Relaxed surfaces of WNb2O8 (Pmmn)

Miller indices refer to the conventional cell with roughly a = 20.5 Å, b = 3.8 Å, c = 3.9 Å. A slab's termination, or an adsorbate's site, needn't be the most stable one. Unless it was free, the lattice is the bulk crystal's, which may come from another functional.

A (100) slab (4 Nb, 16 O and 2 W atoms), relaxed in r2SCAN+rVV10:
22
Lattice="3.7788 0 0 0 3.9411 0 0 0 33.6404" pbc="T T F"
O 0 0.081 7.459
O 1.889 2.03 7.653
Nb 1.889 3.823 7.932
O 1.889 3.891 9.812
O 1.889 1.869 11.685
W 1.889 3.614 11.69
O 0 3.83 11.7
O 1.889 3.881 13.568
O 1.889 1.907 15.485
Nb 1.889 3.693 15.458
O 0 3.927 15.993
O 1.889 0.014 17.648
Nb 0 0.248 18.183
O 0 2.034 18.156
O 0 0.06 20.073
O 1.889 0.111 21.94
W 0 0.327 21.951
O 0 2.072 21.955
O 0 0.05 23.828
Nb 0 0.118 25.708
O 0 1.911 25.987
O 1.889 3.86 26.181

A (001) slab (12 Nb, 48 O and 6 W atoms), relaxed in r2SCAN+rVV10:
66
Lattice="3.7788 0 0 0 20.5155 0 0 0 26.8048" pbc="T T F"
O 1.889 10.258 7.099
O 1.889 6.247 7.243
O 1.889 14.268 7.243
W 1.889 10.258 8.778
Nb 1.889 6.45 8.926
Nb 1.889 14.066 8.926
O 1.889 8.331 9.118
O 0 10.258 9.1
O 1.889 12.184 9.118
O 0 1.801 9.339
O 1.889 4.027 9.281
O 0 5.756 9.294
O 0 14.759 9.294
O 1.889 16.488 9.281
O 0 18.714 9.339
O 1.889 0 9.605
Nb 0 3.734 9.769
Nb 0 16.782 9.769
W 0 0 9.9
O 1.889 10.258 11.159
O 1.889 6.32 11.26
O 1.889 14.195 11.26
O 0 3.692 11.505
O 0 16.823 11.505
O 0 0 11.614
W 1.889 10.258 12.867
Nb 1.889 6.47 13.005
Nb 1.889 14.045 13.005
O 1.889 8.368 13.172
O 0 10.258 13.154
O 1.889 12.148 13.172
O 0 5.957 13.346
O 0 14.558 13.346
O 1.889 4.3 13.459
O 1.889 16.215 13.459
O 0 1.89 13.632
O 0 18.626 13.632
O 1.889 0 13.651
Nb 0 3.787 13.8
Nb 0 16.728 13.8
W 0 0 13.938
O 1.889 10.258 15.191
O 1.889 6.565 15.3
O 1.889 13.95 15.3
O 0 3.937 15.544
O 0 16.578 15.544
O 0 0 15.646
W 1.889 10.258 16.905
Nb 1.889 6.524 17.036
Nb 1.889 13.991 17.036
O 0 10.258 17.2
O 1.889 4.502 17.511
O 0 6.231 17.523
O 1.889 8.457 17.466
O 1.889 12.059 17.466
O 0 14.285 17.523
O 1.889 16.014 17.511
O 1.889 0 17.704
O 0 1.926 17.687
O 0 18.589 17.687
Nb 0 3.808 17.879
Nb 0 16.707 17.879
W 0 0 18.027
O 0 4.01 19.562
O 0 16.505 19.562
O 0 0 19.706

A (101) slab (12 Nb, 48 O and 6 W atoms), relaxed in r2SCAN+rVV10:
66
Lattice="3.7788 0 0 0 20.8906 0 0 0 26.0523" pbc="T T F"
O 1.889 4.454 7.212
O 1.889 15.033 7.188
O 0 2.29 7.721
O 1.889 11.08 7.745
Nb 0 4.182 7.77
O 1.889 0.645 8.405
O 0 19.703 8.395
W 0 0.634 8.689
O 1.889 7.035 8.712
O 1.889 17.584 8.785
Nb 1.889 15.112 8.885
O 0 15.855 9.127
Nb 0 17.891 9.251
O 0 4.533 9.45
W 1.889 11.347 9.406
O 1.889 13.321 9.42
O 0 11.436 9.712
O 1.889 9.538 10.05
Nb 1.889 7.648 10.319
O 0 0.954 10.367
O 0 7.174 10.82
O 0 18.354 10.923
O 1.889 15.822 11.09
O 1.889 5.575 11.282
Nb 0 5.24 11.738
O 1.889 11.808 11.741
O 0 3.296 11.88
O 1.889 1.476 12.377
W 0 1.589 12.648
O 1.889 8.166 12.614
O 0 20.544 12.742
Nb 1.889 15.957 12.843
O 1.889 18.173 12.941
O 0 16.509 13.111
Nb 0 18.725 13.209
O 1.889 14.138 13.311
O 0 5.625 13.438
W 1.889 12.202 13.404
O 0 12.315 13.676
O 1.889 10.495 14.173
O 0 1.983 14.311
Nb 1.889 8.551 14.314
O 0 8.216 14.77
O 0 18.859 14.962
O 1.889 16.328 15.129
O 1.889 6.617 15.232
Nb 0 6.143 15.733
O 1.889 12.837 15.685
O 0 4.253 16.002
O 1.889 2.355 16.34
O 0 0.47 16.632
W 0 2.444 16.646
O 1.889 9.258 16.602
Nb 1.889 16.791 16.801
O 1.889 18.826 16.925
Nb 0 19.57 17.167
O 0 6.756 17.34
O 0 17.098 17.267
W 1.889 13.157 17.363
O 0 13.146 17.647
O 1.889 14.978 17.657
O 0 2.711 18.307
Nb 1.889 9.609 18.282
O 1.889 11.501 18.331
O 0 9.337 18.84
O 0 19.648 18.864
